Relaxed structures from a DFT study of Mo(CO)6 adsorbed on bare Mo(110)

They can include metastable forms and reference structures, such as a clean host or a free molecule. Learned potentials proposed many of the starting structures, and made any amorphous part.

A slab (C6Mo65O6), relaxed in r2SCAN+rVV10 with the first 32 atoms held:
77
Lattice="10.8912 0 0 -3.6304 10.2683 0 0 0 28" pbc="T T F"
Mo 0.908 1.284 5
Mo 3.63 1.284 5
Mo 6.353 1.284 5
Mo 9.076 1.284 5
Mo 0 3.851 5
Mo 2.723 3.851 5
Mo 5.446 3.851 5
Mo 8.168 3.851 5
Mo -0.908 6.418 5
Mo 1.815 6.418 5
Mo 4.538 6.418 5
Mo 7.261 6.418 5
Mo -1.815 8.985 5
Mo 0.908 8.985 5
Mo 3.63 8.985 5
Mo 6.353 8.985 5
Mo 0 0 7.223
Mo 2.723 0 7.223
Mo 5.446 0 7.223
Mo 8.168 0 7.223
Mo -0.908 2.567 7.223
Mo 1.815 2.567 7.223
Mo 4.538 2.567 7.223
Mo 7.261 2.567 7.223
Mo -1.815 5.134 7.223
Mo 0.908 5.134 7.223
Mo 3.63 5.134 7.223
Mo 6.353 5.134 7.223
Mo -2.723 7.701 7.223
Mo 0 7.701 7.223
Mo 2.723 7.701 7.223
Mo 5.446 7.701 7.223
Mo 6.335 1.26 9.434
Mo 2.7 3.82 9.432
Mo 5.425 3.825 9.426
Mo 7.262 6.409 9.442
Mo -0.876 6.453 9.394
Mo -1.807 9.028 9.443
Mo 6.393 9.026 9.414
Mo 0.883 1.321 9.472
Mo 3.627 1.271 9.459
Mo 9.072 1.297 9.49
Mo 8.148 3.847 9.456
Mo -0.033 3.868 9.478
Mo 1.841 6.407 9.474
Mo 4.541 6.403 9.455
Mo 0.941 8.974 9.458
Mo 3.657 8.965 9.477
Mo -0.884 10.266 11.543
Mo 1.767 2.582 11.569
Mo 4.53 2.56 11.565
Mo 3.632 5.044 11.621
Mo 0.857 5.124 11.578
Mo -1.777 5.247 11.615
Mo -2.638 7.709 11.565
Mo 0.072 7.682 11.57
Mo 5.53 7.793 11.617
Mo 1.849 10.232 11.579
Mo 4.516 10.233 11.574
Mo 10.82 0.076 11.736
Mo 9.937 2.529 11.739
Mo 7.179 2.572 11.654
Mo 6.272 5.059 11.692
Mo 2.704 7.656 11.73
C 7.928 4.292 12.947
C 4.885 6.357 12.932
O 3.596 6.297 13.337
C 7.419 8.526 13.28
O 8.327 3.066 13.371
O 7.4 9.669 13.791
Mo 6.98 6.405 13.915
C -2.164 6.529 14.946
C 6.337 4.899 15.11
C 5.98 7.618 15.157
O -1.195 6.623 15.545
O 5.95 4.058 15.777
O 5.402 8.315 15.853

A slab (C6Mo65O6), relaxed in r2SCAN+rVV10 with the first 32 atoms held:
77
Lattice="10.8912 0 0 -3.6304 10.2683 0 0 0 28" pbc="T T F"
Mo 0.908 1.284 5
Mo 3.63 1.284 5
Mo 6.353 1.284 5
Mo 9.076 1.284 5
Mo 0 3.851 5
Mo 2.723 3.851 5
Mo 5.446 3.851 5
Mo 8.168 3.851 5
Mo -0.908 6.418 5
Mo 1.815 6.418 5
Mo 4.538 6.418 5
Mo 7.261 6.418 5
Mo -1.815 8.985 5
Mo 0.908 8.985 5
Mo 3.63 8.985 5
Mo 6.353 8.985 5
Mo 0 0 7.223
Mo 2.723 0 7.223
Mo 5.446 0 7.223
Mo 8.168 0 7.223
Mo -0.908 2.567 7.223
Mo 1.815 2.567 7.223
Mo 4.538 2.567 7.223
Mo 7.261 2.567 7.223
Mo -1.815 5.134 7.223
Mo 0.908 5.134 7.223
Mo 3.63 5.134 7.223
Mo 6.353 5.134 7.223
Mo -2.723 7.701 7.223
Mo 0 7.701 7.223
Mo 2.723 7.701 7.223
Mo 5.446 7.701 7.223
Mo 0.916 1.309 9.436
Mo 6.351 1.263 9.444
Mo 5.41 3.823 9.426
Mo 8.138 3.808 9.385
Mo -1.796 9.008 9.432
Mo 0.928 9 9.429
Mo 6.389 8.985 9.449
Mo 3.625 1.286 9.452
Mo 9.096 1.27 9.461
Mo -0.028 3.871 9.475
Mo 2.682 3.85 9.456
Mo -0.905 6.426 9.451
Mo 1.812 6.421 9.513
Mo 4.532 6.385 9.453
Mo 7.247 6.411 9.483
Mo 3.66 8.959 9.495
Mo 8.11 0.081 11.594
Mo 7.257 2.511 11.574
Mo 1.789 2.631 11.568
Mo 4.508 2.563 11.552
Mo 9.958 2.579 11.585
Mo 6.325 4.97 11.614
Mo 8.973 5.025 11.611
Mo -2.598 7.731 11.637
Mo 2.763 7.754 11.62
Mo 1.835 10.246 11.586
Mo -0.878 10.264 11.551
Mo 0.033 0.01 11.678
Mo 3.604 5.134 11.667
Mo 0.92 5.16 11.713
Mo 0.013 7.767 11.664
Mo 5.569 7.791 11.761
C -1.282 6.399 12.928
C 5.266 6.064 13.011
O 4.061 6.674 13.188
C 6.809 8.723 13.154
O -0.008 6.483 13.371
O 7.035 9.853 13.728
Mo 7.3 6.594 13.881
C 7.683 4.779 14.716
C -2.239 7.468 15.104
O 7.884 3.78 15.238
C 5.948 7.107 15.292
O -1.501 8.001 15.793
O 5.19 7.413 16.087

A slab (C6Mo65O6), relaxed in r2SCAN+rVV10 with the first 32 atoms held:
77
Lattice="10.8912 0 0 -3.6304 10.2683 0 0 0 28" pbc="T T F"
Mo 0.908 1.284 5
Mo 3.63 1.284 5
Mo 6.353 1.284 5
Mo 9.076 1.284 5
Mo 0 3.851 5
Mo 2.723 3.851 5
Mo 5.446 3.851 5
Mo 8.168 3.851 5
Mo -0.908 6.418 5
Mo 1.815 6.418 5
Mo 4.538 6.418 5
Mo 7.261 6.418 5
Mo -1.815 8.985 5
Mo 0.908 8.985 5
Mo 3.63 8.985 5
Mo 6.353 8.985 5
Mo 0 0 7.223
Mo 2.723 0 7.223
Mo 5.446 0 7.223
Mo 8.168 0 7.223
Mo -0.908 2.567 7.223
Mo 1.815 2.567 7.223
Mo 4.538 2.567 7.223
Mo 7.261 2.567 7.223
Mo -1.815 5.134 7.223
Mo 0.908 5.134 7.223
Mo 3.63 5.134 7.223
Mo 6.353 5.134 7.223
Mo -2.723 7.701 7.223
Mo 0 7.701 7.223
Mo 2.723 7.701 7.223
Mo 5.446 7.701 7.223
Mo 0.89 1.248 9.43
Mo 9.071 1.282 9.449
Mo -0.026 3.828 9.42
Mo 2.695 3.837 9.433
Mo 8.142 3.835 9.434
Mo 4.56 6.471 9.426
Mo 0.939 9.027 9.397
Mo 3.659 9.019 9.43
Mo 3.617 1.294 9.471
Mo 6.339 1.32 9.459
Mo 5.416 3.876 9.493
Mo -0.899 6.395 9.461
Mo 1.828 6.423 9.483
Mo 7.272 6.416 9.507
Mo -1.78 8.954 9.482
Mo 6.396 8.991 9.457
Mo 9.961 2.557 11.549
Mo 8.182 0.018 11.552
Mo 5.416 0.077 11.585
Mo 1.748 2.544 11.607
Mo 7.203 2.602 11.588
Mo 6.33 5.081 11.619
Mo 3.592 5.173 11.63
Mo 0.135 7.758 11.628
Mo 2.753 7.888 11.631
Mo -3.607 10.219 11.564
Mo -0.893 10.208 11.577
Mo 4.499 2.487 11.72
Mo 0.833 4.998 11.691
Mo 9.087 5.074 11.664
Mo 5.495 7.722 11.662
Mo 8.157 7.667 11.707
C -0.445 6.352 12.949
C 2.525 4.085 12.986
C 3.845 6.805 13.023
O 5.052 6.202 13.187
O 2.897 2.863 13.391
O -1.726 6.322 13.385
Mo 1.846 6.113 13.888
C 1.455 7.901 14.776
C 0.533 5.211 15.137
C 3.239 5.541 15.23
O 1.24 8.876 15.336
O -0.193 4.675 15.836
O 4.015 5.19 15.989

A slab (C6Mo65O6), relaxed in r2SCAN+rVV10 with the first 32 atoms held:
77
Lattice="10.8912 0 0 -3.6304 10.2683 0 0 0 28" pbc="T T F"
Mo 0.908 1.284 5
Mo 3.63 1.284 5
Mo 6.353 1.284 5
Mo 9.076 1.284 5
Mo 0 3.851 5
Mo 2.723 3.851 5
Mo 5.446 3.851 5
Mo 8.168 3.851 5
Mo -0.908 6.418 5
Mo 1.815 6.418 5
Mo 4.538 6.418 5
Mo 7.261 6.418 5
Mo -1.815 8.985 5
Mo 0.908 8.985 5
Mo 3.63 8.985 5
Mo 6.353 8.985 5
Mo 0 0 7.223
Mo 2.723 0 7.223
Mo 5.446 0 7.223
Mo 8.168 0 7.223
Mo -0.908 2.567 7.223
Mo 1.815 2.567 7.223
Mo 4.538 2.567 7.223
Mo 7.261 2.567 7.223
Mo -1.815 5.134 7.223
Mo 0.908 5.134 7.223
Mo 3.63 5.134 7.223
Mo 6.353 5.134 7.223
Mo -2.723 7.701 7.223
Mo 0 7.701 7.223
Mo 2.723 7.701 7.223
Mo 5.446 7.701 7.223
Mo 0.902 1.287 9.441
Mo 3.622 1.256 9.422
Mo 6.333 1.284 9.433
Mo -0.005 3.867 9.437
Mo 7.296 6.439 9.413
Mo -1.811 9.002 9.437
Mo 9.045 1.295 9.462
Mo 2.738 3.842 9.473
Mo 5.449 3.841 9.459
Mo 8.165 3.85 9.489
Mo -0.915 6.431 9.468
Mo 1.827 6.404 9.457
Mo 4.54 6.422 9.462
Mo 0.914 8.969 9.464
Mo 3.628 8.985 9.461
Mo 6.366 8.989 9.451
Mo 2.727 0.009 11.548
Mo 5.426 0.039 11.584
Mo 8.133 0.004 11.57
Mo -0.828 2.478 11.608
Mo 4.544 2.491 11.614
Mo 1.801 2.558 11.557
Mo 0.907 5.11 11.577
Mo 6.339 5.272 11.6
Mo 2.747 7.649 11.599
Mo 0.027 7.675 11.565
Mo 5.399 7.728 11.58
Mo -2.74 7.754 11.646
Mo -3.621 10.238 11.586
Mo -1.793 5.088 11.695
Mo 3.582 5.122 11.715
Mo 7.229 2.585 11.803
C 5.572 3.922 12.985
O 4.276 3.76 13.317
C 8.142 6.149 13.295
C 8.688 2.731 13.351
O 9.771 2.214 13.724
O 8.278 7.332 13.716
Mo 7.387 4.305 14.117
C 6.419 5.76 15.17
C 6.398 2.984 15.326
C 8.982 4.426 15.387
O 5.905 6.608 15.733
O 5.793 2.271 15.977
O -0.998 4.469 16.071

A slab (C6Mo65O6), relaxed in rev-vdW-DF2 with the first 32 atoms held:
77
Lattice="10.9054 0 0 -3.6351 10.2817 0 0 0 28.0364" pbc="T T F"
Mo 0.909 1.286 5.007
Mo 3.635 1.286 5.007
Mo 6.361 1.286 5.007
Mo 9.088 1.286 5.007
Mo 0 3.856 5.007
Mo 2.727 3.856 5.007
Mo 5.453 3.856 5.007
Mo 8.179 3.856 5.007
Mo -0.909 6.426 5.007
Mo 1.817 6.426 5.007
Mo 4.544 6.426 5.007
Mo 7.27 6.426 5.007
Mo -1.817 8.997 5.007
Mo 0.909 8.997 5.007
Mo 3.635 8.997 5.007
Mo 6.361 8.997 5.007
Mo 0 0 7.232
Mo 2.727 0 7.232
Mo 5.453 0 7.232
Mo 8.179 0 7.232
Mo -0.909 2.57 7.232
Mo 1.817 2.57 7.232
Mo 4.544 2.57 7.232
Mo 7.27 2.57 7.232
Mo -1.817 5.141 7.232
Mo 0.909 5.141 7.232
Mo 3.635 5.141 7.232
Mo 6.361 5.141 7.232
Mo -2.727 7.711 7.232
Mo 0 7.711 7.232
Mo 2.727 7.711 7.232
Mo 5.453 7.711 7.232
Mo 6.342 1.262 9.443
Mo 2.703 3.823 9.44
Mo 5.43 3.83 9.433
Mo -0.876 6.46 9.404
Mo 6.404 9.041 9.428
Mo 0.882 1.323 9.483
Mo 3.632 1.272 9.469
Mo 9.083 1.3 9.502
Mo -0.035 3.872 9.49
Mo 8.156 3.853 9.468
Mo 1.846 6.414 9.486
Mo 4.547 6.411 9.469
Mo 7.268 6.418 9.459
Mo -1.808 9.039 9.451
Mo 0.945 8.985 9.469
Mo 3.663 8.974 9.492
Mo 1.769 2.583 11.583
Mo 4.53 2.557 11.58
Mo 3.623 5.037 11.635
Mo 0.857 5.127 11.592
Mo -1.779 5.253 11.626
Mo -2.628 7.716 11.577
Mo 0.071 7.693 11.586
Mo 5.551 7.82 11.645
Mo 1.853 10.244 11.593
Mo -0.886 10.279 11.555
Mo 4.521 10.251 11.591
Mo 7.187 2.57 11.664
Mo 6.269 5.067 11.698
Mo 2.708 7.664 11.741
Mo 10.831 0.083 11.758
Mo 9.949 2.534 11.754
C 4.895 6.359 12.94
C 7.91 4.321 12.965
O 3.594 6.307 13.342
C 7.397 8.518 13.289
O 8.332 3.086 13.381
O 7.418 9.679 13.795
Mo 6.977 6.411 13.933
C -2.183 6.507 14.979
C 6.295 4.905 15.115
C 5.99 7.619 15.2
O -1.216 6.575 15.599
O 5.873 4.068 15.779
O 5.421 8.31 15.922

A slab (C6Mo65O6), relaxed in vdW-DF2 with the first 32 atoms held:
77
Lattice="11.1831 0 0 -3.7277 10.5435 0 0 0 28.7504" pbc="T T F"
Mo 0.932 1.318 5.134
Mo 3.727 1.318 5.134
Mo 6.523 1.318 5.134
Mo 9.319 1.318 5.134
Mo 0 3.954 5.134
Mo 2.796 3.954 5.134
Mo 5.592 3.954 5.134
Mo 8.387 3.954 5.134
Mo -0.932 6.59 5.134
Mo 1.864 6.59 5.134
Mo 4.66 6.59 5.134
Mo 7.456 6.59 5.134
Mo -1.864 9.226 5.134
Mo 0.932 9.226 5.134
Mo 3.727 9.226 5.134
Mo 6.523 9.226 5.134
Mo 0 0 7.417
Mo 2.796 0 7.417
Mo 5.592 0 7.417
Mo 8.387 0 7.417
Mo -0.932 2.636 7.417
Mo 1.864 2.636 7.417
Mo 4.66 2.636 7.417
Mo 7.456 2.636 7.417
Mo -1.864 5.272 7.417
Mo 0.932 5.272 7.417
Mo 3.727 5.272 7.417
Mo 6.523 5.272 7.417
Mo -2.796 7.907 7.417
Mo 0 7.907 7.417
Mo 2.796 7.907 7.417
Mo 5.592 7.907 7.417
Mo -0.9 6.633 9.641
Mo 3.725 1.304 9.714
Mo 6.502 1.296 9.689
Mo 9.318 1.331 9.746
Mo 0.903 1.358 9.732
Mo 2.777 3.922 9.687
Mo 5.571 3.929 9.678
Mo -0.037 3.975 9.735
Mo 8.364 3.951 9.712
Mo 1.893 6.578 9.732
Mo 4.666 6.572 9.713
Mo 7.456 6.576 9.698
Mo 0.971 9.214 9.711
Mo 3.755 9.204 9.732
Mo -1.857 9.267 9.703
Mo 6.57 9.272 9.666
Mo 2.827 0.006 11.843
Mo 4.652 2.634 11.879
Mo 1.814 2.654 11.882
Mo 3.746 5.163 11.94
Mo 0.873 5.258 11.884
Mo -1.816 5.396 11.931
Mo -2.718 7.903 11.885
Mo 0.077 7.889 11.885
Mo 5.667 8.001 11.921
Mo 1.902 10.498 11.892
Mo 4.641 10.494 11.884
Mo 7.348 2.636 11.959
Mo 6.451 5.2 12.029
Mo 2.741 7.879 12.042
Mo 11.096 0.1 12.056
Mo 10.234 2.566 12.058
C 8.157 4.411 13.279
C 5.041 6.545 13.278
O 8.541 3.173 13.711
O 3.736 6.476 13.678
C 7.731 8.721 13.701
O -3.485 9.871 14.185
Mo 7.167 6.565 14.364
C -2.243 6.63 15.446
C 6.473 5.028 15.574
C 6.151 7.817 15.635
O -1.266 6.684 16.056
O 6.07 4.182 16.241
O 5.575 8.518 16.344
